Relaxed structures from a DFT study of P substituting for Al at the Σ11 (113)[1-10] symmetric tilt grain boundary in L12 Al3Sc

They can include metastable forms and reference structures, such as a clean host or a free molecule. Learned potentials proposed many of the starting structures, and made any amorphous part.

A periodic cell (Al131PSc44), relaxed in r2SCAN with the first 24 atoms held:
176
Lattice="11.5587 0 0 -2.8897 9.5839 0 0 0 27.6791" pbc="T T T"
Al 4.335 4.705 0
Al 10.114 4.705 0
Sc 1.445 4.833 0
Sc 7.224 4.833 0
Al 0.033 9.565 0
Al 2.856 9.565 0
Al 5.812 9.565 0
Al 8.636 9.565 0
Al -0.01 2.573 1.354
Al 2.9 2.573 1.354
Al 5.769 2.573 1.354
Al 8.679 2.573 1.354
Al 1.445 7.404 1.386
Al 7.224 7.404 1.386
Sc -1.445 7.397 1.471
Sc 4.335 7.397 1.471
Sc -1.445 7.397 26.208
Sc 4.335 7.397 26.208
Al -0.01 2.573 26.325
Al 2.9 2.573 26.325
Al 5.769 2.573 26.325
Al 8.679 2.573 26.325
Al 1.445 7.404 26.293
Al 7.224 7.404 26.293
Sc 4.333 0.412 2.618
Sc 10.113 0.412 2.616
Al 1.445 0.465 2.561
Al 7.224 0.465 2.56
Al 0.008 5.189 2.556
Al 2.882 5.191 2.556
Al 5.788 5.19 2.555
Al 8.662 5.191 2.555
Sc 1.446 3.048 3.838
Sc 7.224 3.048 3.835
Al 4.335 3.05 3.812
Al 10.114 3.05 3.812
Al 0.004 7.844 3.855
Al 2.885 7.844 3.855
Al 5.782 7.843 3.852
Al 8.667 7.844 3.854
Sc -1.443 5.663 5.049
Sc 4.335 5.662 5.045
Al 0.003 0.875 5.07
Al 2.886 0.875 5.073
Al 5.781 0.875 5.07
Al 8.665 0.875 5.07
Al 1.446 5.668 5.054
Al 7.225 5.666 5.051
Al 0 3.492 6.309
Al 2.891 3.494 6.31
Al 5.779 3.493 6.306
Al 8.671 3.492 6.305
Al -1.445 8.275 6.322
Sc 1.442 8.281 6.314
Al 4.334 8.274 6.313
Sc 7.225 8.281 6.305
Sc 1.446 1.309 7.539
Al 4.333 1.316 7.532
Sc 7.223 1.309 7.535
Al 10.114 1.313 7.528
Al -0.001 6.098 7.547
Al 2.89 6.098 7.542
Al 5.779 6.098 7.538
Al 8.672 6.099 7.541
Al 1.445 3.919 8.802
Sc 4.335 3.929 8.806
Al 7.229 3.921 8.794
Sc 10.116 3.928 8.798
Al -0.005 8.722 8.799
Al 2.883 8.717 8.777
Al 5.784 8.714 8.768
Al 8.672 8.713 8.779
Al 0.002 1.74 9.986
Al 2.884 1.738 9.998
Al 5.783 1.745 9.987
Al 8.674 1.742 9.987
Al -1.443 6.545 10.038
Sc 1.443 6.542 10.017
Al 4.338 6.546 10.025
Sc 7.232 6.534 10.008
Al 7.196 9.108 11.226
Sc 4.334 9.181 11.224
Al -0.006 4.399 11.299
Al 2.9 4.423 11.292
Al 5.797 4.401 11.284
Al 8.686 4.381 11.301
Al 1.431 9.13 11.283
Sc -1.497 9.208 11.318
Sc 10.167 2.12 12.382
Sc 4.356 2.207 12.368
Al 1.494 2.267 12.434
Al 7.251 2.187 12.453
Al -0.032 7.018 12.495
Al 2.893 7.032 12.487
Al 5.768 7.011 12.489
Al 8.68 6.955 12.481
Al 2.906 0.047 13.837
Al 5.819 0.036 13.839
P 0.216 0.335 13.841
Al -1.436 4.823 13.838
Sc 1.45 4.803 13.839
Sc 7.226 4.754 13.839
Al 4.339 4.888 13.838
Al 5.686 9.556 13.839
Al 7.243 2.187 15.225
Al 1.486 2.267 15.242
Al -0.035 7.017 15.182
Al 2.892 7.031 15.19
Al 5.766 7.01 15.188
Al 8.678 6.955 15.197
Sc 10.159 2.12 15.298
Sc 4.349 2.206 15.31
Al -0.008 4.398 16.378
Al 2.896 4.423 16.386
Al 5.795 4.4 16.393
Al 8.683 4.382 16.378
Al 1.428 9.129 16.393
Al 7.193 9.107 16.449
Sc -1.5 9.209 16.358
Sc 4.331 9.181 16.453
Al -1.445 6.545 17.64
Al -0.002 1.741 17.691
Al 2.881 1.738 17.68
Al 5.78 1.745 17.69
Al 8.671 1.741 17.692
Sc 1.441 6.542 17.66
Al 4.336 6.547 17.653
Sc 7.23 6.534 17.67
Al 1.443 3.92 18.875
Sc 4.333 3.928 18.872
Al 7.227 3.922 18.884
Sc 10.114 3.928 18.881
Al -0.009 8.72 18.877
Al 2.881 8.717 18.901
Al 5.782 8.713 18.909
Al 8.669 8.714 18.899
Sc 1.444 1.31 20.139
Al 4.332 1.316 20.147
Sc 7.221 1.309 20.143
Al -0.004 6.099 20.131
Al 2.888 6.097 20.137
Al 5.779 6.098 20.139
Al 8.67 6.099 20.137
Al 10.113 1.313 20.151
Al -0.003 3.492 21.369
Al 2.889 3.494 21.369
Al 5.777 3.494 21.371
Al 8.669 3.492 21.374
Al -1.447 8.274 21.355
Sc 1.441 8.281 21.363
Al 4.332 8.274 21.364
Sc 7.224 8.28 21.373
Al 0.002 0.875 22.608
Al 2.886 0.875 22.605
Al 5.78 0.875 22.608
Al 8.666 0.875 22.609
Sc -1.445 5.663 22.629
Al 1.445 5.667 22.624
Sc 4.334 5.661 22.633
Al 7.224 5.666 22.627
Sc 1.444 3.048 23.84
Sc 7.223 3.048 23.843
Al 0.003 7.844 23.823
Al 2.886 7.844 23.823
Al 5.781 7.843 23.826
Al 8.667 7.843 23.825
Al 4.334 3.05 23.866
Al 10.113 3.05 23.867
Sc 4.333 0.412 25.061
Sc 10.114 0.411 25.062
Al 1.444 0.466 25.119
Al 7.223 0.466 25.12
Al 0.008 5.189 25.122
Al 2.88 5.191 25.123
Al 5.788 5.19 25.122
Al 8.66 5.192 25.123

A slab (Al131PSc44), relaxed in r2SCAN with the first 24 atoms held:
176
Lattice="11.5587 0 0 -2.8897 9.5839 0 0 0 39.16" pbc="T T F"
Sc -1.445 7.403 18.724
Sc 4.334 7.403 18.724
Al -0.007 2.579 18.839
Al 2.896 2.579 18.839
Al 5.773 2.579 18.839
Al 8.675 2.579 18.839
Al 1.444 7.412 18.81
Al 7.224 7.412 18.81
Al 4.334 4.71 20.189
Al 10.114 4.71 20.189
Sc 1.444 4.84 20.193
Sc 7.224 4.84 20.193
Al 0.034 9.574 20.193
Al 2.855 9.574 20.193
Al 5.814 9.574 20.193
Al 8.635 9.574 20.193
Al -0.008 2.581 21.546
Al 2.897 2.581 21.546
Al 5.772 2.581 21.546
Al 8.677 2.581 21.546
Al 1.444 7.412 21.581
Al 7.224 7.412 21.581
Sc -1.445 7.401 21.663
Sc 4.334 7.401 21.663
Sc 1.446 4.728 6.497
Sc 7.225 4.728 6.497
Al -1.443 4.983 6.55
Al 4.336 4.983 6.55
Al 0.082 9.555 6.591
Al 2.809 9.557 6.59
Al 5.861 9.556 6.591
Al 8.589 9.557 6.59
Al 1.445 2.104 7.56
Al 7.225 2.104 7.559
Al 0.026 6.992 7.623
Al 2.865 6.991 7.622
Al 5.806 6.992 7.623
Al 8.645 6.991 7.622
Sc 4.335 2.244 7.659
Sc 10.115 2.244 7.659
Al 0 4.364 8.936
Al 2.891 4.364 8.938
Al 5.779 4.364 8.936
Al 8.67 4.364 8.938
Sc -1.444 9.121 8.988
Sc 4.335 9.121 8.988
Al 1.446 9.154 8.992
Al 7.225 9.154 8.992
Al 2.878 1.758 10.15
Al 8.658 1.759 10.15
Al -1.444 6.513 10.123
Al 4.335 6.513 10.123
Al 0.013 1.759 10.151
Al 5.792 1.759 10.151
Sc 1.445 6.519 10.217
Sc 7.225 6.519 10.217
Al 1.446 3.928 11.433
Sc 4.335 3.928 11.42
Al 7.225 3.928 11.433
Sc 10.115 3.928 11.42
Al -0.005 8.705 11.429
Al 2.897 8.705 11.429
Al 5.775 8.705 11.429
Al 8.676 8.705 11.429
Sc 1.445 1.318 12.645
Al 4.335 1.313 12.64
Sc 7.225 1.318 12.644
Al 10.114 1.313 12.64
Al -0.005 6.099 12.666
Al 2.896 6.099 12.666
Al 5.774 6.099 12.666
Al 8.676 6.099 12.666
Al -0.003 3.491 13.894
Al 2.894 3.491 13.894
Al 5.776 3.491 13.894
Al 8.673 3.491 13.894
Al -1.445 8.283 13.896
Sc 1.445 8.287 13.886
Al 4.335 8.284 13.896
Sc 7.224 8.287 13.886
Al 0.002 0.883 15.12
Al 2.887 0.883 15.119
Al 5.781 0.883 15.119
Al 8.666 0.883 15.119
Al 1.445 5.67 15.141
Al 7.224 5.67 15.141
Sc -1.444 5.663 15.163
Sc 4.335 5.663 15.163
Al 0.002 7.85 16.343
Al 2.887 7.85 16.343
Al 5.781 7.85 16.343
Al 8.666 7.85 16.343
Sc 1.445 3.052 16.359
Al 4.335 3.052 16.385
Sc 7.224 3.053 16.359
Al 10.114 3.052 16.385
Sc 4.334 0.419 17.575
Sc 10.113 0.419 17.576
Al 1.445 0.47 17.634
Al 7.224 0.47 17.633
Al 0.01 5.197 17.64
Al 2.88 5.197 17.641
Al 5.789 5.196 17.64
Al 8.659 5.197 17.641
Al 0.009 5.196 22.746
Al 2.881 5.196 22.745
Al 5.789 5.197 22.745
Al 8.659 5.198 22.745
Sc 4.335 0.418 22.808
Sc 10.114 0.419 22.806
Al 1.445 0.469 22.753
Al 7.224 0.47 22.753
Sc 1.445 3.051 24.021
Al 4.337 3.053 24.003
Sc 7.225 3.052 24.022
Al 10.112 3.053 24.004
Al 5.78 7.852 24.049
Al 8.666 7.851 24.048
Al 0 7.851 24.05
Al 2.89 7.852 24.051
Sc -1.447 5.666 25.232
Al 1.444 5.671 25.232
Sc 4.337 5.667 25.233
Al 7.224 5.672 25.232
Al 0 0.876 25.258
Al 2.889 0.877 25.258
Al 5.786 0.879 25.261
Al 8.664 0.878 25.262
Al -0.002 3.492 26.485
Al 2.889 3.495 26.486
Al 5.786 3.493 26.49
Al 8.664 3.491 26.491
Al -1.447 8.273 26.517
Sc 1.445 8.286 26.511
Al 4.337 8.278 26.522
Sc 7.223 8.284 26.509
Sc 1.444 1.311 27.726
Al 4.343 1.318 27.704
Sc 7.226 1.316 27.743
Al 10.106 1.318 27.701
Al 0.002 6.09 27.717
Al 2.888 6.091 27.716
Al 5.791 6.087 27.723
Al 8.658 6.085 27.723
Sc 4.336 3.904 28.944
Al 1.443 3.921 28.973
Al 7.224 3.895 29.04
Sc 10.11 3.903 28.95
Al 0.004 8.724 28.994
Al 2.875 8.737 29.005
Al 5.798 8.727 29.01
Al 8.66 8.716 29.001
Al -0.008 1.751 30.122
Al 2.9 1.751 30.121
Al 4.338 6.554 30.146
Al 8.663 1.748 30.239
Al 5.783 1.751 30.236
Sc 1.445 6.516 30.165
Sc 7.224 6.488 30.19
Al -1.448 6.571 30.156
Al 0.018 4.405 31.455
Al 2.866 4.391 31.451
Sc 4.328 9.201 31.496
Sc -1.441 9.302 31.5
Al 5.733 4.358 31.564
Al 8.716 4.369 31.57
Al 1.445 9.077 31.62
Al 7.221 9.079 31.613
P 1.443 2.397 32.388
Sc 4.184 2.12 32.6
Sc 10.264 2.128 32.598
Al 7.225 2.339 32.639
Al 2.968 6.913 32.567
Al 5.695 6.937 32.572
Al -0.093 6.952 32.562
Al 8.766 6.971 32.564

A slab (Al131PSc44), relaxed in r2SCAN with the first 24 atoms held:
176
Lattice="11.5587 0 0 -2.8897 9.5839 0 0 0 39.16" pbc="T T F"
Sc -1.445 7.403 18.724
Sc 4.334 7.403 18.724
Al -0.007 2.579 18.839
Al 2.896 2.579 18.839
Al 5.773 2.579 18.839
Al 8.675 2.579 18.839
Al 1.444 7.412 18.81
Al 7.224 7.412 18.81
Al 4.334 4.71 20.189
Al 10.114 4.71 20.189
Sc 1.444 4.84 20.193
Sc 7.224 4.84 20.193
Al 0.034 9.574 20.193
Al 2.855 9.574 20.193
Al 5.814 9.574 20.193
Al 8.635 9.574 20.193
Al -0.008 2.581 21.546
Al 2.897 2.581 21.546
Al 5.772 2.581 21.546
Al 8.677 2.581 21.546
Al 1.444 7.412 21.581
Al 7.224 7.412 21.581
Sc -1.445 7.401 21.663
Sc 4.334 7.401 21.663
Al 8.434 9.302 6.439
Sc 7.219 4.68 6.493
Al 0.25 9.291 6.45
Al 5.778 9.566 6.548
P 1.451 1.446 6.603
Sc 1.45 4.243 6.578
Al -1.401 4.855 6.551
Al 4.29 4.903 6.562
Al 2.889 9.548 6.552
Al 7.221 2.096 7.596
Sc 4.184 2.171 7.621
Sc 10.268 2.166 7.622
Al 0.034 6.878 7.591
Al 2.835 6.914 7.61
Al 8.712 6.918 7.586
Al 5.773 6.953 7.595
Al 5.762 4.319 8.923
Al 8.688 4.309 8.922
Sc -1.44 9.214 8.864
Al -0.001 4.335 9.003
Al 2.893 4.346 9.004
Sc 4.332 9.091 8.983
Al 1.441 9.155 8.977
Al 7.231 9.17 8.98
Al 5.787 1.748 10.147
Al 8.666 1.746 10.146
Al -1.439 6.525 10.075
Al 4.332 6.49 10.104
Al 0.006 1.766 10.194
Al 2.882 1.77 10.191
Sc 1.439 6.534 10.23
Sc 7.233 6.508 10.17
Sc 4.349 3.931 11.449
Al 7.226 3.921 11.417
Sc 10.1 3.939 11.441
Al -0.019 8.715 11.405
Al 2.893 8.713 11.42
Al 5.784 8.708 11.412
Al 8.687 8.71 11.398
Al 1.445 3.941 11.47
Al 4.334 1.308 12.626
Al 10.116 1.306 12.618
Al 8.672 6.111 12.647
Sc 1.446 1.317 12.662
Sc 7.224 1.315 12.652
Al -0.011 6.114 12.664
Al 2.9 6.107 12.672
Al 5.782 6.103 12.656
Al -0.005 3.496 13.903
Al 2.896 3.496 13.907
Al 5.777 3.491 13.898
Al 8.672 3.491 13.894
Al -1.447 8.283 13.883
Sc 1.445 8.292 13.881
Al 4.337 8.285 13.896
Sc 7.225 8.289 13.876
Al -0.002 0.883 15.118
Al 2.89 0.883 15.121
Al 5.782 0.88 15.123
Al 8.667 0.879 15.12
Al 1.445 5.672 15.142
Al 7.225 5.672 15.137
Sc -1.447 5.669 15.154
Sc 4.338 5.665 15.165
Al 0.002 7.85 16.342
Al 8.665 7.849 16.34
Al 2.888 7.852 16.342
Al 5.782 7.851 16.341
Sc 1.445 3.052 16.361
Al 4.335 3.054 16.39
Sc 7.225 3.053 16.355
Al 10.114 3.055 16.388
Sc 4.333 0.418 17.576
Sc 10.114 0.418 17.574
Al 1.445 0.47 17.635
Al 7.224 0.469 17.629
Al 0.01 5.198 17.638
Al 2.879 5.198 17.642
Al 5.79 5.197 17.641
Al 8.659 5.198 17.639
Al 0.009 5.197 22.746
Al 2.88 5.197 22.745
Al 5.789 5.196 22.745
Al 8.659 5.197 22.745
Sc 4.334 0.419 22.807
Sc 10.114 0.42 22.807
Al 1.445 0.47 22.754
Al 7.224 0.47 22.754
Sc 1.445 3.051 24.021
Al 4.335 3.052 24.007
Sc 7.225 3.051 24.02
Al 10.114 3.053 24.007
Al 8.667 7.854 24.05
Al 0.001 7.854 24.051
Al 2.888 7.854 24.05
Al 5.78 7.854 24.05
Sc -1.445 5.668 25.232
Al 1.445 5.673 25.229
Sc 4.335 5.668 25.231
Al 7.224 5.673 25.229
Al 0.004 0.879 25.263
Al 2.886 0.879 25.263
Al 5.783 0.879 25.263
Al 8.665 0.88 25.264
Al 0.005 3.493 26.49
Al 2.885 3.493 26.49
Al 5.784 3.493 26.49
Al 8.665 3.493 26.49
Al -1.445 8.278 26.523
Sc 1.445 8.29 26.511
Al 4.335 8.278 26.523
Sc 7.224 8.29 26.511
Sc 1.445 1.318 27.739
Al 4.334 1.319 27.719
Sc 7.224 1.318 27.739
Al 10.114 1.319 27.719
Al 0.007 6.089 27.718
Al 2.883 6.088 27.718
Al 5.787 6.089 27.718
Al 8.663 6.088 27.718
Sc 4.334 3.908 28.937
Sc 10.114 3.908 28.937
Al 1.445 3.902 29.031
Al 7.224 3.902 29.031
Al 0.012 8.73 29.002
Al 2.877 8.729 29.004
Al 5.792 8.73 29.003
Al 8.656 8.73 29.004
Al 0 1.753 30.218
Al 2.889 1.753 30.219
Al 5.779 1.753 30.218
Al 8.669 1.752 30.219
Al -1.445 6.54 30.157
Sc 1.445 6.509 30.168
Al 4.335 6.54 30.157
Sc 7.224 6.509 30.168
Al -0.025 4.38 31.532
Al 2.914 4.38 31.531
Al 5.755 4.38 31.532
Al 8.693 4.38 31.531
Sc -1.445 9.216 31.492
Sc 4.334 9.215 31.492
Al 1.445 9.074 31.601
Al 7.224 9.074 31.6
Al 1.445 2.37 32.603
Al 7.224 2.37 32.603
Al -0.084 6.944 32.563
Al 2.973 6.943 32.561
Al 5.696 6.943 32.563
Al 8.752 6.943 32.561
Sc 4.334 2.116 32.66
Sc 10.114 2.116 32.66

A slab (Al131PSc44), relaxed in r2SCAN with the first 24 atoms held:
176
Lattice="11.5587 0 0 -2.8897 9.5839 0 0 0 39.16" pbc="T T F"
Sc -1.445 7.403 18.724
Sc 4.334 7.403 18.724
Al -0.007 2.579 18.839
Al 2.896 2.579 18.839
Al 5.773 2.579 18.839
Al 8.675 2.579 18.839
Al 1.444 7.412 18.81
Al 7.224 7.412 18.81
Al 4.334 4.71 20.189
Al 10.114 4.71 20.189
Sc 1.444 4.84 20.193
Sc 7.224 4.84 20.193
Al 0.034 9.574 20.193
Al 2.855 9.574 20.193
Al 5.814 9.574 20.193
Al 8.635 9.574 20.193
Al -0.008 2.581 21.546
Al 2.897 2.581 21.546
Al 5.772 2.581 21.546
Al 8.677 2.581 21.546
Al 1.444 7.412 21.581
Al 7.224 7.412 21.581
Sc -1.445 7.401 21.663
Sc 4.334 7.401 21.663
Sc 1.425 4.713 6.513
Sc 7.214 4.719 6.498
Al -1.47 5.005 6.538
Al 4.319 4.981 6.55
Al 0.184 9.51 6.631
Al 5.855 9.509 6.618
Al 2.848 9.555 6.609
P 8.423 9.578 6.803
Al 1.456 2.067 7.544
Al 8.595 7.054 7.541
Al 7.258 2.083 7.554
Sc 4.345 2.235 7.648
Sc 10.152 2.226 7.636
Al 0.003 7.005 7.605
Al 2.85 6.995 7.626
Al 5.791 6.979 7.629
Al -0.01 4.367 8.938
Al 2.886 4.358 8.939
Al 5.778 4.366 8.939
Al 8.671 4.352 8.929
Sc -1.46 9.14 8.97
Sc 4.334 9.106 9.026
Al 1.455 9.168 9.027
Al 7.207 9.155 9.008
Al 2.876 1.76 10.149
Al 8.663 1.765 10.135
Al -1.449 6.525 10.101
Al 4.336 6.505 10.131
Al 0.014 1.776 10.171
Al 5.794 1.759 10.157
Sc 1.436 6.523 10.21
Sc 7.229 6.527 10.202
Al 1.444 3.926 11.432
Sc 4.333 3.927 11.425
Al 7.222 3.93 11.428
Sc 10.108 3.941 11.421
Al -0.013 8.71 11.424
Al 2.887 8.703 11.444
Al 5.762 8.685 11.448
Al 8.681 8.711 11.422
Al 4.337 1.309 12.641
Sc 7.229 1.318 12.637
Al 10.119 1.317 12.64
Sc 1.449 1.319 12.652
Al -0.009 6.106 12.66
Al 2.897 6.103 12.666
Al 5.774 6.096 12.669
Al 8.674 6.105 12.663
Al -0.005 3.495 13.893
Al 2.895 3.491 13.896
Al 5.775 3.491 13.893
Al 8.673 3.493 13.891
Al -1.445 8.285 13.896
Sc 1.441 8.286 13.889
Al 4.334 8.281 13.898
Sc 7.227 8.288 13.885
Al 0.001 0.884 15.121
Al 2.887 0.881 15.122
Al 5.782 0.88 15.119
Al 8.666 0.882 15.119
Al 1.444 5.67 15.142
Al 7.223 5.671 15.138
Sc -1.446 5.665 15.161
Sc 4.333 5.661 15.167
Al 0.002 7.85 16.344
Al 5.781 7.85 16.342
Al 2.887 7.85 16.344
Al 8.666 7.851 16.342
Sc 1.445 3.053 16.358
Al 4.335 3.051 16.388
Sc 7.225 3.053 16.354
Al 10.114 3.054 16.386
Sc 4.334 0.417 17.577
Sc 10.114 0.419 17.575
Al 1.445 0.47 17.634
Al 7.224 0.471 17.633
Al 0.009 5.196 17.64
Al 2.88 5.195 17.643
Al 5.788 5.195 17.642
Al 8.659 5.196 17.641
Al 0.01 5.197 22.746
Al 2.879 5.197 22.745
Al 5.789 5.196 22.745
Al 8.659 5.197 22.745
Sc 4.334 0.419 22.806
Sc 10.114 0.42 22.807
Al 1.445 0.469 22.754
Al 7.224 0.47 22.753
Sc 1.445 3.051 24.02
Al 4.335 3.053 24.006
Sc 7.224 3.051 24.02
Al 10.114 3.053 24.006
Al 2.888 7.854 24.05
Al 5.78 7.854 24.05
Al 8.668 7.854 24.05
Al 0.001 7.854 24.05
Sc -1.445 5.668 25.231
Al 1.445 5.674 25.228
Sc 4.335 5.668 25.231
Al 7.224 5.673 25.228
Al 0.004 0.879 25.263
Al 2.886 0.879 25.263
Al 5.783 0.879 25.263
Al 8.666 0.879 25.263
Al 0.005 3.493 26.489
Al 2.885 3.493 26.49
Al 5.784 3.493 26.489
Al 8.665 3.493 26.49
Al -1.445 8.278 26.522
Sc 1.445 8.29 26.511
Al 4.335 8.278 26.522
Sc 7.224 8.29 26.511
Sc 1.445 1.318 27.739
Al 4.334 1.319 27.718
Sc 7.224 1.318 27.739
Al 10.114 1.319 27.718
Al 0.008 6.089 27.717
Al 2.884 6.089 27.717
Al 5.787 6.089 27.717
Al 8.663 6.089 27.717
Sc 4.334 3.908 28.936
Sc 10.114 3.908 28.936
Al 1.445 3.902 29.03
Al 7.224 3.902 29.03
Al 0.012 8.73 29.002
Al 2.877 8.73 29.003
Al 5.792 8.73 29.002
Al 8.656 8.73 29.003
Al 0 1.753 30.217
Al 2.889 1.753 30.219
Al 5.779 1.753 30.217
Al 8.669 1.753 30.219
Al -1.445 6.541 30.156
Sc 1.445 6.509 30.167
Al 4.335 6.541 30.157
Sc 7.224 6.509 30.167
Al -0.025 4.38 31.531
Al 2.914 4.38 31.53
Al 5.755 4.38 31.531
Al 8.693 4.38 31.53
Sc -1.445 9.215 31.491
Sc 4.334 9.215 31.492
Al 1.445 9.074 31.599
Al 7.224 9.074 31.6
Al 1.445 2.37 32.602
Al 7.224 2.37 32.603
Al -0.083 6.943 32.562
Al 2.972 6.943 32.56
Al 5.696 6.943 32.562
Al 8.752 6.942 32.56
Sc 4.334 2.116 32.659
Sc 10.114 2.116 32.659
